Relaxed structures: amorphous Al55Hf26Sr19 oxide

A learned potential made each cell by melting and quenching, and DFT then relaxed it at 0 K.

A cell of the glass, with its volume free (Al22Hf10O61Sr8), relaxed in r2SCAN+rVV10:
101
Lattice="10.9755 0 0 0 10.9755 0 0 0 10.9755" pbc="T T T"
O 1.289 2.433 0.043
Al 10.478 8.309 0.163
O 6.908 5.754 0.628
O 9.447 7.088 0.8
O 2.379 9.939 0.818
Sr 3.217 1.248 0.941
O 4.804 4.127 1.024
O 2.219 5.565 1.012
Al 3.928 5.691 0.98
O 6.043 1.905 1.149
O 10.131 4.378 1.184
O 10.744 9.731 1.166
O 7.957 10.065 1.295
Al 0.327 3.066 1.356
Sr 5.743 9.313 1.887
Hf 9.475 0.065 2.23
O 10.391 1.807 2.164
Al 5.434 3.02 2.334
Al 6.498 5.726 2.346
O 4.841 6.425 2.388
O 0.905 7.517 2.354
Al 1.311 5.698 2.537
Hf 1.368 9.432 2.527
O 1.411 3.634 2.656
O 3.69 8.913 3.035
O 6.597 4.117 3.074
O 2.293 0.576 3.155
O 4.115 2.78 3.426
O 7.361 6.76 3.417
Sr 9.703 7.613 3.514
Al 3.858 7.289 3.589
O 10.509 10.008 3.595
O 5.403 0.088 3.75
O 8.325 0.843 3.741
Sr 9.127 3.39 3.686
O 2.616 6.117 3.845
O 0.03 5.458 3.923
Hf 2.168 2.455 4.108
O 7.262 9.256 4.439
Hf 3.607 10.554 4.438
Al 6.986 0.008 4.539
O 1.859 9.285 4.564
Al 6.793 7.651 4.812
O 4.986 7.247 5.039
Sr 4.853 4.517 5.07
O 0.645 2.299 5.452
O 2.52 4.033 5.453
Hf 1.283 5.832 5.453
Sr 10.36 0.281 5.723
O 3.085 1.104 5.742
O 0.037 7.458 5.808
O 8.261 3.594 5.915
Al 1.335 8.62 6.084
O 7.066 0.758 6.156
O 4.031 9.575 6.191
O 7.517 7.044 6.255
O 2.541 7.274 6.531
Al 7.113 2.519 6.62
Al 4.193 7.884 6.566
O 5.555 3.258 6.901
O 1.255 10.062 7.02
O 0.67 4.943 7.14
Sr 9.231 5.535 7.096
Hf 1.604 3.153 7.16
Hf 3.03 0.023 7.511
Al 7.001 7.655 7.787
O 9.243 10.863 7.788
Al 7.466 0.114 7.866
O 6.922 9.378 7.917
O 5.18 7.562 7.983
O 4.96 0.195 8.195
O 7.651 2.004 8.218
O 3.16 4.112 8.162
O 10.942 2.493 8.317
O 2.303 1.617 8.476
Al 4.803 3.584 8.451
O 3.162 9.365 8.988
O 7.616 6.605 9.053
Hf 5.165 9.523 9.241
Hf 9.112 2.701 9.309
O 9.697 4.67 9.297
Al 10.062 10.599 9.276
O 5.694 4.818 9.399
Sr 2.194 6.077 9.368
Al 0.844 1.555 9.588
O 0.83 10.733 9.562
O 7.191 0.009 9.786
O 5.222 2.415 9.776
O 9.371 9.141 9.959
Al 6.065 6.507 10.073
O 0.919 7.983 10.172
Al 1.874 9.446 10.207
O 9.882 1.143 10.257
O 6.431 8.383 10.529
Al 5.968 1.028 10.584
O 4.355 6.698 10.606
Al 7.806 9.501 10.631
O 7.835 3.468 10.719
Al 6.067 3.71 10.757
Hf 8.892 5.368 10.953
O 4.899 10.663 10.953

A cell of the glass, with its volume free (Al22Hf11O62Sr7), relaxed in r2SCAN+rVV10:
102
Lattice="10.8479 0 0 0 10.8479 0 0 0 10.8479" pbc="T T T"
O 1.206 4.06 0.05
O 6.622 5.03 0.062
O 2.906 9.06 0.174
O 8.412 6.756 0.317
O 5.207 10.837 0.311
O 9.145 3.812 0.374
O 0.302 7.51 0.537
O 5.828 7.926 0.545
Hf 8.623 1.819 0.851
Al 8.212 5.126 1.136
Hf 4.531 1.667 1.215
O 10.658 1.984 1.298
O 6.224 2.801 1.298
Al 10.826 3.745 1.321
O 3.416 5.476 1.283
Al 5.665 9.472 1.298
O 2.596 0.615 1.587
O 9.373 8.915 1.765
Al 2.818 9.717 1.795
O 3.195 2.937 2.06
O 9.914 5.142 2.226
Al 10.837 8.012 2.161
O 1.323 9.13 2.576
O 4.388 9.441 2.58
O 6.835 9.814 2.558
O 8.099 1.554 2.725
Al 3.02 4.568 2.74
O 7.347 4.868 2.742
O 1.093 3.83 2.839
Sr 5.28 6.714 2.812
O 5.195 1.287 3.122
Hf 1.807 1.812 3.145
Al 8.32 9.083 3.176
Hf 6.591 2.902 3.441
Al 0.391 5.355 3.546
O 10.573 7.091 3.624
O 4.573 4.43 3.732
O 7.677 7.533 3.681
O 0.068 1.001 3.788
O 2.129 5.784 3.812
Al 5.626 10.523 3.762
Hf 8.647 5.861 4.023
O 9.525 9.808 4.269
O 2.461 0.256 4.362
Hf 0.752 9.966 4.42
O 8.211 3.01 4.612
Hf 9.028 1.098 4.706
O 7.12 0.253 4.769
O 2.677 2.677 4.936
O 10.276 4.905 4.951
O 4.207 7.296 5.008
Al 2.511 6.866 5.113
Al 4.172 3.597 5.244
O 2.035 8.573 5.319
O 5.09 9.861 5.339
O 5.72 2.788 5.445
O 7.797 5.451 5.75
O 10.208 2.308 5.993
Al 3.815 8.803 6.073
Al 6.695 10.224 6.228
O 0.712 10.672 6.35
Hf 2.678 0.912 6.425
Hf 8.871 3.856 6.468
Sr 1.171 4.02 6.514
O 1.767 6.335 6.617
O 3.865 4.614 6.651
Sr 5.8 6.282 6.66
O 7.141 8.606 6.669
O 8.939 0.184 6.773
Al 10.606 1.094 7.22
Al 5.989 2.244 7.179
O 3.326 10.12 7.247
O 4.099 2.107 7.405
O 7.747 2.497 7.392
Sr 0.404 8.426 7.358
O 6.249 0.45 7.585
O 3.994 7.668 7.582
O 1.446 1.802 7.7
O 10.088 4.568 7.777
Al 2.8 6.47 8.049
Al 4.068 3.713 8.226
Al 7.802 8.186 8.196
O 5.797 3.701 8.47
Hf 8.116 0.755 8.699
O 9.414 7.779 8.739
O 9.991 1.368 8.835
O 6.621 7.059 8.817
O 3.117 4.987 9.062
O 1.638 7.237 9.088
Sr 4.845 9.44 9.114
O 7.692 9.579 9.283
Sr 10.404 5.677 9.742
O 0.339 9.607 9.83
O 7.3 2.069 10.036
Sr 1.057 1.176 10.207
Al 6.136 3.437 10.271
O 4.185 3.068 10.403
Al 1.48 8.346 10.386
Al 6.754 6.737 10.496
Hf 9.383 8.979 10.537
O 8.944 0.091 10.839
Al 2.936 4.438 10.803

A cell of the glass, with its volume free (Al22Hf10O61Sr8), relaxed in r2SCAN+rVV10:
101
Lattice="10.8823 0 0 0 10.8823 0 0 0 10.8823" pbc="T T T"
O 4.269 5.67 0.234
Al 4.934 7.297 0.196
O 1.113 0.644 0.256
O 3.998 0.677 0.31
Al 7.677 0.721 0.26
O 0.001 3.268 0.308
O 9.307 8.363 0.256
Sr 2.566 9.335 0.332
O 5.376 3.164 0.354
Al 1.311 4.452 0.394
Al 10.731 7.336 0.394
O 2.705 3.214 0.585
O 7.072 10.04 0.564
Al 10.556 1.571 0.673
O 8.065 4.44 0.697
Al 2.529 1.492 0.891
O 10.598 5.633 0.869
Al 6.826 3.433 1.331
Hf 7.579 8.243 1.286
O 4.578 8.4 1.466
O 7.367 1.736 1.675
Hf 3.969 4.373 1.731
O 0.989 7.85 1.819
O 1.894 4.978 1.999
Sr 5.154 0.016 2.321
O 10.076 1.725 2.325
O 6.54 6.647 2.408
O 2.536 1.251 2.599
O 5.846 3.989 2.681
Al 1.961 6.576 2.674
O 8.995 7.589 2.781
O 6.672 9.15 3.005
Al 8.524 1.484 3.064
O 3.673 6.322 3.07
Sr 10.388 4.145 3.164
Hf 5.025 7.824 3.514
Al 7.799 6.518 3.61
O 3.594 3.472 3.715
Hf 10.755 8.279 3.698
O 3.775 9.402 3.721
O 8.548 10.846 3.874
Al 2.377 2.202 4.057
O 8.393 2.919 4.051
Al 5.284 3.116 4.101
O 0.873 9.873 4.142
O 5.745 1.443 4.152
O 1.001 6.714 4.173
Al 7.764 9.354 4.407
O 8.734 5.488 4.659
Al 2.532 10.15 4.665
O 0.939 2.974 4.8
O 7.067 7.539 4.875
O 2.747 0.93 5.195
O 9.358 8.669 5.151
O 5.799 3.903 5.577
O 4.599 7.461 5.568
Sr 10.099 0.531 5.746
Al 6.159 0.695 5.694
Sr 2.884 5.663 5.651
O 6.573 9.856 5.664
Hf 7.868 3.595 5.857
O 7.582 1.53 6.279
Al 6.038 8.212 6.345
Hf 8.926 6.96 6.375
O 2.594 9.684 6.374
Al 1.186 3.104 6.589
O 2.972 3.31 6.57
O 4.9 1.183 6.784
O 9.536 2.814 6.916
O 8.514 5.12 7.142
Hf 2.947 0.755 7.327
O 0.599 4.585 7.341
O 10.553 7.272 7.347
O 1.085 1.49 7.37
Hf 4.799 3.294 7.437
O 7.367 7.565 7.439
O 5.194 8.972 7.731
O 2.411 6.715 7.836
O 6.782 3.264 7.902
Hf 3.314 8.552 7.872
Al 9.864 4.281 7.998
O 8.964 10.839 7.974
Hf 8.211 1.785 8.326
O 4.605 5.07 8.377
Al 0.691 6.402 8.614
O 3.919 2.096 8.846
O 2.631 10.191 8.824
Sr 7.171 9.373 9.005
Sr 7.018 5.419 9.142
Sr 10.873 10.14 9.224
O 9.051 3.342 9.331
O 10.022 5.563 9.301
Al 3.37 5.911 9.335
O 6.647 1.188 9.754
O 1.797 5.312 9.834
O 3.82 7.67 9.75
O 0.799 7.827 9.874
Al 4.955 1.779 10.205
O 9.285 0.879 10.543
O 6.604 7.409 10.577
Al 9.599 4.471 10.703

A cell of the glass, with its volume free (Al22Hf10O60Sr7), relaxed in r2SCAN+rVV10:
99
Lattice="10.6328 0 0 0 10.6328 0 0 0 10.6328" pbc="T T T"
O 0.298 0.94 0.016
Al 0.321 5.186 0.092
O 0.608 8.935 0.097
O 2.987 9.961 0.058
Hf 8.915 1.549 0.269
Al 1.641 2.246 0.347
O 9.342 5.923 0.25
O 6.057 4.077 0.429
O 3.474 2.544 0.54
Al 4.285 4.086 0.594
O 3.213 7.633 0.745
O 0.817 3.708 0.83
Hf 9.543 7.868 0.917
O 9.263 10.122 0.89
O 7.045 1.303 1.12
O 0.965 6.312 1.28
Sr 5.965 6.584 1.254
O 7.625 8.214 1.306
O 8.896 3.1 1.462
Al 3.684 9.316 1.635
Hf 0.694 10.309 1.72
Hf 6.589 9.967 1.788
Al 2.602 6.433 1.875
O 4.693 0.216 2.036
O 1.915 1.402 2.006
Hf 7.043 3.276 2.044
O 3.752 5.059 2.023
Al 3.723 1.672 2.258
O 5.019 8.474 2.561
O 5.033 2.959 2.72
O 10.433 8.523 2.673
O 2.252 9.43 2.746
Sr 10.032 4.724 2.808
O 7.464 5.09 2.75
O 10.367 0.756 3.093
O 2.65 6.998 3.548
O 7.562 10.426 3.465
Al 4.581 4.467 3.722
O 5.387 6.113 3.84
Al 8.858 0.83 3.926
O 8.137 2.456 4.009
O 3.397 1.412 4.058
Hf 1.064 8.245 4.253
Hf 1.438 1.461 4.353
O 0.298 3.143 4.411
Hf 4.415 7.715 4.428
Sr 5.911 1.355 4.532
Al 7.089 5.385 4.491
O 0.163 6.422 4.593
O 5.998 4.036 4.964
O 3.528 4.251 5.085
O 7.676 7.05 5.06
O 5.577 9.28 5.102
O 1.105 10.199 5.059
O 8.723 4.805 5.168
Al 9.358 3.073 5.368
O 9.426 0.969 5.615
Al 9.328 6.55 5.619
O 2.742 8.22 5.784
Sr 1.406 4.733 5.895
O 10.218 8.483 5.944
Al 6.74 8.259 6
Al 10.412 10.282 6.264
Sr 3.809 10.53 6.281
O 1.847 1.601 6.364
Al 4.758 3.716 6.355
O 5.327 7.181 6.458
O 5.149 2.014 6.601
O 10.096 3.4 6.945
O 7.852 8.739 7.23
O 9.561 6.448 7.353
Al 2.487 7.727 7.439
O 2.945 6.056 7.559
O 3.261 3.572 7.653
O 5.76 4.605 7.693
Al 10.028 8.099 7.816
Al 2.574 1.975 7.894
O 10.495 10.023 7.987
O 5.663 10.049 8.111
Hf 4.972 6.311 8.225
O 1.135 7.84 8.517
O 3.596 0.777 8.584
Al 10.566 3.231 8.568
Sr 6.06 1.858 8.732
Al 2.548 4.757 8.729
O 3.578 8.403 8.693
Sr 8.132 5.226 8.802
O 0.782 4.883 9.018
O 1.435 2.467 9.122
Hf 7.149 9.111 9.073
O 6.43 7.082 9.306
O 8.25 0.25 9.355
O 9.072 2.947 9.421
Al 4.304 9.982 9.378
O 9.166 8.364 9.47
Al 10.004 10.038 9.697
O 3.788 5.178 9.889
Al 2.192 8.423 10.048
O 5.668 9.578 10.548

A cell of the glass, with its volume free (Al22Hf11O63Sr8), relaxed in r2SCAN+rVV10:
104
Lattice="11.1768 0 0 0 11.1768 0 0 0 11.1768" pbc="T T T"
Al 6.875 0.102 0.056
Al 9.958 7.48 0.444
O 5.179 7.21 0.598
O 3.325 9.698 0.655
O 7.259 4.431 0.801
Al 10.429 4.425 1.112
O 2.799 4.817 1.083
O 5.293 0.592 1.168
O 1.526 2.169 1.258
O 9.729 5.995 1.342
Al 5.054 2.309 1.541
Hf 3.61 6.539 1.588
O 7.681 11.043 1.649
O 10.413 0.277 1.668
O 9.988 8.559 1.839
O 9.498 3.088 1.866
Sr 7.157 6.699 1.921
Al 7.809 3.436 2.102
Al 0.755 0.945 2.218
Al 2.09 3.646 2.231
Al 2.968 9.603 2.322
O 0.407 4.402 2.442
O 2.499 7.902 2.54
O 6.47 2.417 2.642
O 3.742 2.635 2.64
Hf 9.215 10.189 2.564
O 1.703 10.74 2.727
Hf 6.052 11.041 3.011
O 4.903 6.252 3.077
Sr 0.324 7.241 3.345
O 4.31 10.189 3.359
O 7.262 9.425 3.505
O 0.432 1.843 3.717
O 8.056 4.024 3.788
Hf 10.207 3.7 3.881
O 2.43 4.368 3.962
Al 3.814 3.366 4.248
O 9.93 10.649 4.405
Al 6.79 2.852 4.523
O 10.239 5.607 4.579
O 7.307 6.718 4.6
O 6.424 0.998 4.666
O 5.394 4.043 4.702
Al 10.578 1.062 4.834
O 9.111 2.035 4.819
Sr 2.555 0.077 4.92
Hf 5.251 6.149 5.023
Al 7.252 8.598 5.105
O 3.54 2.192 5.478
O 9.068 8.344 5.48
O 1.035 8.031 5.631
O 10.913 3.341 5.805
Hf 8.935 6.306 5.911
O 3.459 6.55 5.901
O 5.767 8.008 5.96
Sr 1.361 5.12 6.179
O 7.364 10.087 6.202
O 11.157 0.507 6.398
Al 6.88 0.653 6.407
O 6.995 2.68 6.414
Al 2.637 7.996 6.442
O 3.387 9.54 6.434
Hf 9.412 10.211 6.424
Hf 9.239 2.747 6.814
O 8.521 4.609 6.984
O 5.95 5.612 6.997
Al 4.15 1.957 7.075
O 5.296 0.546 7.228
O 8.546 0.817 7.193
O 10.484 6.463 7.223
Al 0.154 7.98 7.204
O 2.834 0.801 7.54
Al 6.201 7.275 7.502
Al 6.347 3.982 7.554
Al 3.984 10.567 7.672
O 10.389 9.296 7.795
O 4.706 3.343 7.901
O 7.9 7.485 7.915
O 1.737 7.749 8.035
Hf 0.929 1.18 8.158
O 10.605 2.689 8.393
O 1.345 5.232 8.931
O 5.595 8.044 8.916
O 1.92 2.655 9.236
O 7.026 4.123 9.17
Sr 9.06 5.668 9.261
O 3.822 10.176 9.3
Al 0.568 3.747 9.394
Al 1.442 6.898 9.586
Hf 7.506 8.852 9.6
O 0.623 0.225 9.714
Sr 3.636 4.533 9.81
O 8.227 10.611 10.031
O 11.122 7.26 10.376
O 2.923 7.057 10.528
Hf 4.337 8.648 10.495
O 10.592 3.992 10.642
Sr 9.761 1.278 10.726
Al 6.658 3.363 10.679
Sr 2.879 0.703 10.838
O 8.372 7.624 10.84
O 7.35 1.786 10.883
O 6.12 9.658 10.887
O 4.967 3.086 11.164

A cell of the glass, with its volume free (Al22Hf10O61Sr8), relaxed in r2SCAN+rVV10:
101
Lattice="11.0322 0 0 0 11.0322 0 0 0 11.0322" pbc="T T T"
Sr 9.359 3.44 0.149
O 4.799 3.577 0.245
O 10.726 8.749 0.436
O 7.432 2.163 0.706
O 9.712 0.57 0.772
O 2.05 7.194 0.753
Al 4.167 2.075 0.993
O 10.493 5.915 1.044
Al 8.795 6.421 0.999
O 7.495 5.155 1.14
Al 0.379 7.443 1.406
O 1.083 0.313 1.529
Hf 3.932 6.686 1.603
O 5.187 0.862 1.656
Sr 1.466 4.156 1.781
O 10.589 2.834 2.125
Sr 7.092 9.36 2.148
Al 10.702 1.104 2.193
Al 6.614 1.762 2.199
O 3.23 2.501 2.447
O 8.418 7.242 2.48
Sr 3.124 10.532 2.532
O 5.676 7.065 2.644
O 3.602 5.138 2.66
O 6.12 3.396 2.884
O 7.703 0.635 2.985
O 3.3 8.014 2.966
O 0.084 7.86 3.062
Hf 6.912 5.36 3.171
O 5.305 9.778 3.7
Al 9.499 7.771 3.816
O 10.57 0.707 3.933
Hf 4.244 3.504 3.897
O 8.502 5.025 4.049
O 8.478 9.192 4.281
Sr 10.144 3.441 4.412
O 1.431 4.294 4.427
Hf 4.821 7.993 4.387
Hf 8.76 0.231 4.649
O 5.108 1.646 4.573
O 5.5 5.107 4.753
Sr 1.449 6.733 4.796
O 3.186 10.524 5.125
Al 4.988 10.901 5.077
O 8.311 2.152 5.31
O 10.087 6.966 5.284
O 6.554 7.389 5.397
Al 6.603 1.903 5.536
O 6.766 0.115 5.587
O 3.354 7.722 5.745
O 3.586 3.471 5.825
Sr 0.94 0.185 6.097
Al 1.901 3.895 6.081
Al 6.241 5.798 6.212
O 5.176 9.448 6.31
Hf 7.327 9.2 6.379
O 9.131 10.277 6.44
Al 3.412 9.307 6.51
Al 9.249 6.452 6.662
O 1.182 2.521 6.842
O 7.852 5.348 6.781
O 6.126 2.862 6.875
O 1.416 5.286 7.062
Al 4.426 2.813 7.288
O 10.091 1.238 7.45
O 8.375 7.801 7.441
O 3.876 1.205 7.641
O 2.34 9.903 7.706
Sr 8.331 3.115 7.847
O 5.692 6.132 7.853
O 9.794 5.849 8.24
O 7.337 10.164 8.18
Al 9.042 10.973 8.181
Al 0.283 2.114 8.304
O 4.009 3.928 8.516
Hf 7.625 6.416 8.79
Hf 0.701 5.321 8.864
Hf 3.148 0.15 9.131
O 10.723 3.551 9.104
O 3.267 7.38 9.129
Al 4.854 6.859 9.236
O 10.026 9.849 9.249
O 1.028 0.923 9.37
O 8.523 1.229 9.393
O 0.541 7.331 9.445
O 6.292 7.922 9.446
Al 6.377 9.703 9.589
O 7.333 4.611 9.67
O 4.751 10.259 9.692
Al 10.076 8.21 9.883
Al 3.4 3.554 10.035
Al 2.055 8.014 10.119
O 1.964 4.532 10.332
O 8.71 7.194 10.425
O 2.09 9.728 10.5
O 3.227 1.81 10.553
Hf 0.315 10.687 10.796
O 5.059 6.091 10.893
Al 8.107 0.712 10.983
Al 6.181 4.639 11.007
O 7.296 10.215 10.989
